Relaxed structures: C2/c Nb2O5(100) on I-42d CuInSe2(101)

3 cells of Nb2O5(100) on 2 of CuInSe2(101), with [01-1] along [11-1]; the film is strained by −2.7% and −4.7% in the plane and +2.9% along its normal. The learned potential PET-MAD placed the film on the substrate, for up to three pairs of terminations. DFT then relaxed up to 6 Å on each side of the interface, with the rest of the substrate held and the rest of the film rigid, and the same atoms of each slab alone.

The strained slab of C2/c Nb2O5(100) alone (36 Nb and 90 O atoms), relaxed in r2SCAN+rVV10:
126
Lattice="-2.893 6.4874 0 -8.6791 -6.4874 0 0 0 32" pbc="T T F"
O -5.883 -2.641 7.02
O -8.524 -2.071 7.016
O -10.703 -0.473 7.021
O -1.773 0.089 7.021
O -3.954 1.685 7.021
O -6.594 2.253 7.019
Nb -8.928 -5.647 7.891
O -7.315 -4.602 7.927
Nb -10.251 -2.123 7.889
O -3.194 -1.855 7.898
Nb -6.999 -1.322 7.888
O -5.386 -0.279 7.917
Nb -3.5 0.041 7.892
O -8.015 0.307 7.895
Nb -8.322 2.202 7.893
O -1.264 2.47 7.896
Nb -5.071 3.005 7.888
O -3.457 4.048 7.912
O -7.072 -1.935 9.681
O -9.839 -1.662 9.681
O -0.323 0.225 9.683
O -3.088 0.502 9.683
O -5.142 2.389 9.681
O -7.908 2.665 9.683
O -8.685 -3.919 11.032
O -4.624 -1.293 11.03
O -6.756 0.406 11.032
O -9.446 0.87 11.029
O -2.695 3.032 11.03
O -4.828 4.731 11.032
Nb -8.317 -5.841 11.409
Nb -9.701 -2.462 11.406
Nb -6.389 -1.516 11.408
Nb -2.95 -0.299 11.407
Nb -7.772 1.863 11.407
Nb -4.46 2.809 11.408
O -6.2 -3.231 12.29
O -8.298 -1.444 12.288
O -11.021 -1.068 12.29
O -1.548 0.718 12.289
O -4.271 1.094 12.29
O -6.369 2.88 12.289
O -8.007 -5.009 13.376
O -10.112 -3.233 13.374
O -3.362 -1.071 13.374
O -6.079 -0.684 13.376
O -8.183 1.092 13.374
O -4.15 3.641 13.376
Nb -6.604 -4.011 14.258
Nb -7.995 -0.634 14.254
Nb -4.675 0.314 14.258
Nb -1.244 1.529 14.254
Nb -6.066 3.691 14.254
Nb -2.746 4.638 14.258
O -4.929 -3.014 14.634
O -7.604 -2.536 14.629
O -9.751 -0.852 14.634
O -0.854 -0.374 14.629
O -3.001 1.31 14.634
O -5.676 1.789 14.629
O -6.51 -4.768 16.003
O -9.301 -4.514 16.003
O -4.581 -0.443 16.003
O -7.372 -0.189 16.003
O -2.652 3.882 16.003
O -5.443 4.136 16.003
O -6.272 -2.416 17.38
O -8.949 -1.94 17.37
O -11.094 -0.253 17.38
O -2.199 0.222 17.37
O -4.344 1.909 17.38
O -7.021 2.385 17.37
Nb -9.208 -5.266 17.749
Nb -5.885 -4.317 17.749
Nb -7.279 -0.941 17.749
Nb -3.956 0.008 17.749
Nb -5.351 3.384 17.749
Nb -2.027 4.333 17.749
O -7.8 -4.27 18.632
O -3.766 -1.716 18.629
O -5.871 0.055 18.632
O -8.588 0.447 18.629
O -1.837 2.609 18.629
O -3.943 4.38 18.632
O -5.601 -3.493 19.723
O -7.706 -1.717 19.721
O -10.422 -1.331 19.723
O -0.955 0.445 19.721
O -3.672 0.832 19.723
O -5.777 2.608 19.721
Nb -7.514 -3.432 20.593
Nb -4.199 -2.479 20.598
Nb -9.021 -0.316 20.598
Nb -5.586 0.893 20.593
Nb -2.27 1.846 20.598
Nb -3.657 5.218 20.593
O -9.272 -3.655 20.982
O -2.522 -1.493 20.982
O -5.208 -1.025 20.98
O -7.343 0.67 20.982
O -10.03 1.137 20.98
O -3.28 3.3 20.98
O -6.854 -3.019 22.337
O -8.891 -1.095 22.339
O -2.14 1.067 22.339
O -4.925 1.306 22.337
O -6.962 3.23 22.339
O -2.996 5.631 22.337
O -8.506 -4.662 24.128
Nb -6.943 -3.615 24.124
O -3.945 -0.923 24.119
Nb -8.511 -0.637 24.128
O -6.577 -0.337 24.128
Nb -5.014 0.709 24.124
O -8.766 1.24 24.119
Nb -1.761 1.526 24.128
O -2.016 3.402 24.119
Nb -6.583 3.688 24.128
O -4.649 3.988 24.128
Nb -3.085 5.034 24.124
O -5.364 -2.904 25.016
O -7.976 -2.279 25.008
O -10.186 -0.742 25.016
O -1.225 -0.116 25.008
O -3.436 1.421 25.016
O -6.047 2.046 25.008

The interface (20 Cu, 20 In, 36 Nb, 90 O and 40 Se atoms), relaxed in r2SCAN+rVV10:
206
Lattice="-2.893 6.4874 0 -8.6791 -6.4874 0 0 0 60.48" pbc="T T F"
Se -7.294 -0.687 7.82
Se -1.508 -0.687 7.82
Se -9.864 -3.128 8.988
Se -6.971 3.359 8.988
In -8.242 1.174 9.195
In -2.456 1.174 9.195
In -5.763 -1.331 9.762
In -2.87 5.156 9.762
Se -10.252 0.78 10.723
Se -4.465 0.78 10.723
Cu -8.823 -3.772 11.045
Cu -5.93 2.715 11.045
Se -7.387 -1.92 11.757
Se -4.494 4.567 11.757
Cu -8.661 0.029 12.386
Cu -2.875 0.029 12.386
Se -7.245 1.921 12.914
Se -1.458 1.921 12.914
In -5.786 -2.544 13.709
In -2.893 3.944 13.709
Se -9.951 -0.599 14.356
Se -4.165 -0.599 14.356
In -8.679 -5.142 15.003
In -5.786 1.345 15.003
Se -7.233 -3.12 15.807
Se -4.34 3.367 15.807
Cu -8.679 -1.253 16.298
Cu -2.893 -1.253 16.298
Se -7.407 0.691 16.945
Se -1.621 0.691 16.945
Cu -5.786 -3.852 17.593
Cu -2.893 2.635 17.593
Se -10.126 -1.986 18.084
Se -4.34 -1.986 18.084
In -8.679 -6.451 18.887
In -5.786 0.037 18.887
Se -7.058 -4.506 19.535
Se -4.165 1.981 19.535
In -8.679 -2.562 20.182
In -5.786 3.925 20.182
Se -7.233 -0.54 20.986
Se -1.446 -0.54 20.986
Cu -8.679 1.327 21.477
Cu -2.893 1.327 21.477
Se -4.514 -3.216 22.124
Se -1.621 3.271 22.124
Cu -5.786 -1.272 22.771
Cu -2.893 5.216 22.771
Se -10.126 0.595 23.262
Se -4.34 0.595 23.262
In -8.679 -3.87 24.066
In -5.786 2.617 24.066
Se -7.058 -1.926 24.714
Se -4.165 4.561 24.714
In -8.679 0.018 25.361
In -2.893 0.018 25.361
Se -7.233 2.041 26.165
Se -1.446 2.041 26.165
Cu -5.786 -2.58 26.656
Cu -2.893 3.907 26.656
Se -10.3 -0.636 27.303
Se -4.514 -0.636 27.303
Cu -5.769 1.325 27.945
Cu -8.715 -5.208 27.966
Se -7.295 -3.302 28.378
Se -4.291 3.147 28.482
In -2.791 -1.261 29.196
In -8.813 -1.399 29.294
Se -7.244 0.613 29.736
Se -1.263 0.742 29.964
In -5.866 -3.851 30.471
In -3.014 2.567 30.73
Se -4.256 -1.965 31.24
Cu -5.611 -0.073 31.175
Se -10.275 -1.766 31.453
Cu -8.213 -6.015 31.584
Se -4.553 1.495 32.487
Se -7.193 -4.176 32.621
Cu -6.179 3.103 32.815
Cu -8.561 -2.315 33.03
O -6.176 -1.621 34.566
O -8.787 -1.079 34.576
O -2.004 1.238 34.586
O -8.123 -5.91 34.738
O -6.773 3.368 34.661
O -4.163 3.046 34.862
Nb -3.752 1.25 35.32
Nb -5.689 -3.279 35.422
O -5.671 0.84 35.364
O -8.304 1.325 35.425
O -3.505 -0.687 35.527
Nb -7.194 -0.247 35.464
Nb -9.194 -4.512 35.602
O -10.247 -2.917 35.608
Nb -10.505 -1.005 35.615
O -7.591 -3.526 35.735
Nb -5.346 4.272 35.735
O -3.717 5.246 35.927
O -5.274 -2.784 37.209
O -3.399 1.571 37.208
O -7.249 -0.796 37.265
O -10.002 -0.491 37.343
O -0.632 1.34 37.371
O -5.501 3.494 37.442
O -2.943 4.165 38.635
O -6.808 -4.474 38.675
O -8.923 -2.78 38.655
O -2.207 -0.613 38.656
O -4.873 -0.168 38.67
O -7.037 1.525 38.669
Nb -5.127 -3.47 38.997
Nb -6.64 -0.376 39.037
Nb -3.213 0.874 38.961
Nb -8.566 -4.705 39.076
Nb -9.948 -1.345 39.065
Nb -4.7 3.973 39.102
O -3.746 -2.478 39.933
O -6.454 -2.102 39.9
O -8.548 -0.319 39.923
O -11.278 0.059 39.929
O -1.811 1.862 39.912
O -4.518 2.226 39.912
O -8.261 -3.872 41.008
O -10.366 -2.097 41.006
O -3.615 0.066 41.006
O -6.332 0.453 41.008
O -8.437 2.228 41.006
O -4.404 4.777 41.008
Nb -6.857 -2.875 41.89
Nb -3.427 -1.66 41.886
Nb -8.249 0.503 41.886
Nb -4.929 1.45 41.89
Nb -1.498 2.665 41.886
Nb -3 5.775 41.89
O -5.183 -1.878 42.266
O -7.858 -1.4 42.261
O -10.005 0.284 42.266
O -1.108 0.763 42.261
O -3.255 2.447 42.266
O -5.929 2.925 42.261
O -6.763 -3.631 43.635
O -9.554 -3.377 43.635
O -2.804 -1.215 43.635
O -4.835 0.694 43.635
O -7.626 0.948 43.635
O -2.906 5.019 43.635
O -8.455 -5.604 45.011
O -4.381 -2.966 45.002
O -6.526 -1.279 45.011
O -9.203 -0.804 45.002
O -2.453 1.359 45.002
O -4.598 3.046 45.011
Nb -9.462 -4.13 45.381
Nb -6.138 -3.18 45.381
Nb -2.711 -1.967 45.381
Nb -10.96 -1.018 45.381
Nb -7.533 0.195 45.381
Nb -4.21 1.145 45.381
O -8.054 -3.133 46.264
O -1.303 -0.971 46.264
O -4.02 -0.579 46.261
O -6.125 1.192 46.264
O -8.841 1.583 46.261
O -2.091 3.746 46.261
O -5.855 -2.357 47.355
O -7.959 -0.581 47.353
O -10.676 -0.194 47.355
O -1.209 1.581 47.353
O -3.926 1.968 47.355
O -6.031 3.744 47.353
Nb -7.768 -2.296 48.224
Nb -4.453 -1.342 48.23
Nb -1.018 -0.133 48.224
Nb -9.274 0.82 48.23
Nb -5.839 2.029 48.224
Nb -2.524 2.983 48.23
O -7.391 -4.214 48.612
O -9.526 -2.519 48.614
O -2.776 -0.357 48.614
O -5.462 0.111 48.612
O -7.597 1.806 48.614
O -3.533 4.436 48.612
O -4.323 -2.121 49.971
O -7.107 -1.883 49.969
O -9.144 0.041 49.971
O -0.357 0.28 49.969
O -2.394 2.204 49.971
O -5.179 2.442 49.969
O -6.127 -4.111 51.751
O -8.76 -3.525 51.76
Nb -7.196 -2.479 51.756
Nb -3.943 -1.663 51.76
O -2.01 -1.363 51.76
Nb -0.446 -0.317 51.756
O -4.198 0.214 51.751
Nb -8.765 0.5 51.76
O -6.831 0.8 51.76
Nb -5.268 1.846 51.756
Nb -2.015 2.662 51.76
O -2.27 4.539 51.751
O -5.618 -1.768 52.648
O -8.229 -1.142 52.64
O -10.44 0.395 52.648
O -1.479 1.02 52.64
O -3.69 2.557 52.648
O -6.301 3.183 52.64
